Relaxed structures from a DFT study of B on Ge's site next to a vacancy of Si in SiGe (F-43m); an ordered alloy

They can include metastable forms, forms that only their symmetry keeps from distorting, and reference structures, such as a clean host or a free molecule. Many lattices were held, and may come from another functional. Learned potentials proposed many of the starting structures, and made any amorphous part.

A supercell with the defect (1 B, 107 Ge and 107 Si atoms, charge +1), relaxed in r2SCAN:
215
Lattice="-0.0001 0 -16.6403 16.6402 0 0.0001 0 -16.6402 0" pbc="T T T"
Ge 5.549 -16.638 -16.637
Ge 8.325 -13.872 -16.623
Ge 13.79 -13.923 -16.631
Ge 5.551 -11.097 -16.638
Ge 11.091 -11.096 -16.637
Ge 16.617 -11.114 -16.638
Ge 2.771 -8.318 -16.638
Ge 5.568 -5.524 -16.638
Ge 16.637 -5.544 -16.638
Ge 8.376 -2.696 -16.631
B 10.773 -16.32 -16.317
Si 12.292 -15.366 -15.37
Si 9.82 -1.199 -15.37
Si 1.385 -15.251 -15.25
Si 4.155 -12.477 -15.254
Si 15.216 -12.518 -15.262
Si 1.374 -9.713 -15.258
Si 6.931 -9.701 -15.254
Si 12.478 -9.708 -15.254
Si 4.167 -6.921 -15.258
Si 9.704 -6.931 -15.251
Si 15.244 -6.925 -15.262
Si 1.379 -4.15 -15.262
Si 6.972 -4.122 -15.262
Si 12.445 -4.101 -15.304
Si 4.161 -1.384 -15.254
Si 15.195 -1.351 -15.303
Si 6.925 -15.244 -15.246
Si 9.697 -12.472 -15.246
Ge 8.327 -16.62 -13.872
Ge 13.785 -16.624 -13.921
Ge 5.538 -13.862 -13.861
Ge 11.073 -13.874 -13.872
Ge 16.63 -13.869 -13.87
Ge 2.768 -11.092 -13.867
Ge 8.315 -11.085 -13.861
Ge 13.865 -11.099 -13.87
Ge 5.545 -8.315 -13.867
Ge 11.094 -8.317 -13.87
Ge 16.636 -8.318 -13.87
Ge 2.771 -5.543 -13.87
Ge 8.322 -5.537 -13.87
Ge 13.862 -5.51 -13.902
Ge 5.552 -2.772 -13.87
Ge 16.604 -2.769 -13.902
Ge 11.077 -2.691 -13.921
Ge 2.77 -0.001 -13.87
Si 4.154 -15.255 -12.478
Si 15.216 -15.26 -12.519
Si 9.698 -15.245 -12.471
Si 1.38 -12.481 -12.482
Si 6.931 -12.478 -12.477
Si 12.481 -12.488 -12.489
Si 4.158 -9.705 -12.481
Si 9.708 -9.701 -12.478
Si 15.25 -9.708 -12.486
Si 1.385 -6.931 -12.486
Si 6.934 -6.926 -12.482
Si 12.476 -6.912 -12.501
Si 4.161 -4.157 -12.486
Si 15.244 -4.15 -12.492
Si 9.714 -4.123 -12.52
Si 1.366 -1.382 -12.501
Si 6.941 -1.387 -12.489
Si 12.477 -1.383 -12.483
Ge 5.55 -16.636 -11.096
Ge 11.09 -16.637 -11.094
Ge 2.768 -13.867 -11.093
Ge 8.315 -13.862 -11.083
Ge 13.864 -13.871 -11.098
Ge 5.544 -11.091 -11.091
Ge 11.09 -11.097 -11.096
Ge 16.636 -11.093 -11.094
Ge 2.771 -8.318 -11.096
Ge 8.32 -8.315 -11.093
Ge 13.864 -8.315 -11.106
Ge 5.546 -5.543 -11.094
Ge 11.093 -5.524 -11.116
Ge 16.638 -5.545 -11.101
Ge 2.768 -2.771 -11.106
Ge 8.324 -2.771 -11.098
Ge 13.864 -2.77 -11.096
Ge 16.617 0.001 -11.116
Si 1.374 -15.259 -9.716
Si 6.931 -15.254 -9.7
Si 12.478 -15.253 -9.707
Si 4.158 -12.482 -9.704
Si 9.708 -12.478 -9.7
Si 15.25 -12.484 -9.709
Si 1.386 -9.708 -9.708
Si 6.935 -9.705 -9.704
Si 12.482 -9.707 -9.71
Si 4.162 -6.933 -9.708
Si 9.712 -6.921 -9.716
Si 15.253 -6.936 -9.716
Si 1.389 -4.159 -9.716
Si 6.938 -4.157 -9.709
Si 12.48 -4.158 -9.711
Si 4.16 -1.389 -9.71
Si 9.706 -1.385 -9.707
Si 15.251 -1.386 -9.711
Ge 2.774 -16.636 -8.319
Ge 5.546 -13.867 -8.315
Ge 11.094 -13.87 -8.316
Ge 16.635 -13.87 -8.318
Ge 2.772 -11.095 -8.319
Ge 8.32 -11.093 -8.315
Ge 13.864 -11.104 -8.315
Ge 0 -8.323 -8.324
Ge 5.548 -8.319 -8.318
Ge 11.089 -8.321 -8.32
Ge 13.868 -5.552 -8.33
Ge 2.776 -5.547 -8.324
Ge 8.323 -5.542 -8.318
Ge 0.005 -2.775 -8.33
Ge 5.557 -2.77 -8.315
Ge 11.097 -2.771 -8.322
Ge 8.323 0 -8.316
Ge 13.865 -0.003 -8.322
Si 15.267 -4.174 -6.954
Si 4.169 -15.259 -6.92
Si 9.706 -15.253 -6.929
Si 15.244 -15.262 -6.925
Si 1.385 -12.486 -6.931
Si 6.935 -12.482 -6.926
Si 12.478 -12.499 -6.914
Si 4.162 -9.709 -6.932
Si 9.712 -9.716 -6.92
Si 15.253 -9.714 -6.938
Si 1.39 -6.937 -6.938
Si 6.94 -6.931 -6.931
Si 12.49 -6.935 -6.936
Si 4.167 -4.16 -6.938
Si 9.715 -4.151 -6.925
Si 1.387 -1.396 -6.935
Si 6.952 -1.384 -6.915
Si 12.482 -1.389 -6.931
Ge 13.868 -8.33 -5.551
Ge 0.006 -5.553 -5.553
Ge 2.783 -2.774 -5.551
Ge 13.885 -2.791 -5.575
Ge 0.001 -16.638 -5.547
Ge 2.772 -13.87 -5.543
Ge 8.323 -13.87 -5.536
Ge 13.862 -13.901 -5.511
Ge 5.548 -11.095 -5.543
Ge 11.093 -11.117 -5.523
Ge 16.638 -11.1 -5.546
Ge 2.777 -8.323 -5.548
Ge 8.324 -8.319 -5.543
Ge 5.553 -5.545 -5.546
Ge 11.091 -5.549 -5.548
Ge 8.353 -2.77 -5.513
Ge 5.571 0 -5.523
Ge 11.095 -0.002 -5.543
Si 1.381 -15.262 -4.151
Si 4.163 -12.487 -4.156
Si 15.245 -12.49 -4.152
Si 1.389 -9.714 -4.159
Si 6.94 -9.71 -4.156
Si 12.48 -9.711 -4.159
Si 15.267 -6.953 -4.175
Si 4.167 -6.936 -4.159
Si 9.716 -6.927 -4.151
Si 1.406 -4.174 -4.175
Si 6.943 -4.152 -4.152
Si 12.517 -4.162 -4.162
Si 4.164 -1.387 -4.159
Si 15.255 -1.423 -4.161
Si 6.975 -15.263 -4.122
Si 12.466 -15.314 -4.091
Si 9.717 -12.522 -4.122
Si 9.766 -1.373 -4.093
Ge 5.554 -13.873 -2.771
Ge 16.609 -13.898 -2.772
Ge 2.769 -11.105 -2.773
Ge 8.326 -11.1 -2.771
Ge 13.864 -11.096 -2.769
Ge 0.004 -8.329 -2.774
Ge 5.558 -8.316 -2.774
Ge 11.096 -8.323 -2.771
Ge 2.782 -5.551 -2.774
Ge 13.88 -5.578 -2.794
Ge 8.35 -5.516 -2.773
Ge 0.031 -2.786 -2.794
Ge 5.549 -2.77 -2.77
Ge 2.777 -0.003 -2.771
Ge 8.381 -16.631 -2.694
Ge 11.084 -13.928 -2.694
Ge 11.215 -2.754 -2.737
Ge 13.847 -0.124 -2.733
Si 4.162 -15.254 -1.385
Si 15.198 -15.305 -1.364
Si 1.368 -12.498 -1.379
Si 6.941 -12.487 -1.387
Si 12.477 -12.484 -1.386
Si 4.16 -9.707 -1.382
Si 9.707 -9.709 -1.385
Si 15.252 -9.71 -1.387
Si 1.385 -6.932 -1.395
Si 6.951 -6.915 -1.379
Si 12.483 -6.934 -1.389
Si 4.164 -4.158 -1.387
Si 15.257 -4.163 -1.438
Si 9.758 -4.104 -1.365
Si 1.388 -1.389 -1.389
Si 6.938 -1.384 -1.386
Si 9.82 -15.367 -1.194
Ge 13.855 -2.759 -0.103
Ge 0.003 -16.638 -0.002
Ge 2.772 -13.871 -0.001
Ge 8.324 -8.318 -0.001
Ge 13.865 -8.324 -0.001
Ge 11.091 -5.55 -0.003
Ge 2.777 -2.771 -0.001
